Relaxed crystal structures

BaTiO3 (R3m), relaxed in PBE:
{"group": "R3m", "cell": {"a": 5.727, "c": 7.07}, "sites": [["Ba", "3a", 0, 0, 0], ["Ti", "3a", 0, 0, 0.4857], ["O", "9b", 0.1631, 0.8369, 0.3535]]}

SrTiTeO6 (P312), relaxed in PBE:
{"group": "P312", "cell": {"a": 5.251, "c": 5.413}, "sites": [["Sr", "1a", 0, 0, 0], ["Ti", "1d", "1/3", "2/3", 0.5], ["Te", "1f", "2/3", "1/3", 0.5], ["O", "6l", 0.3842, 0.0041, 0.2978]]}

BaTiTeO6 (P312), relaxed in PBE:
{"group": "P312", "cell": {"a": 5.287, "c": 5.781}, "sites": [["Ba", "1a", 0, 0, 0], ["Ti", "1d", "1/3", "2/3", 0.5], ["Te", "1f", "2/3", "1/3", 0.5], ["O", "6l", 0.3927, 0.0039, 0.3084]]}

Bi2O5 (C2/c), no spin, relaxed in PBE:
{"group": "C2/c", "cell": {"a": 13.674, "b": 5.128, "c": 5.843, "beta": 104.25}, "sites": [["Bi", "8f", 0.1376, 0.2599, 0.2756], ["O", "4e", 0, 0.0676, 0.25], ["O", "8f", 0.4037, -0.0943, 0.5644], ["O", "8f", 0.2967, 0.419, 0.3784]]}

BaTiTeO6 (P-31c), no spin, relaxed in PBE:
{"group": "P-31c", "cell": {"a": 5.288, "c": 11.561}, "sites": [["Ba", "2b", 0, 0, 0], ["Ti", "2c", "1/3", "2/3", 0.25], ["Te", "2d", "2/3", "1/3", 0.25], ["O", "12i", 0.3927, 0.0039, 0.1542]]}
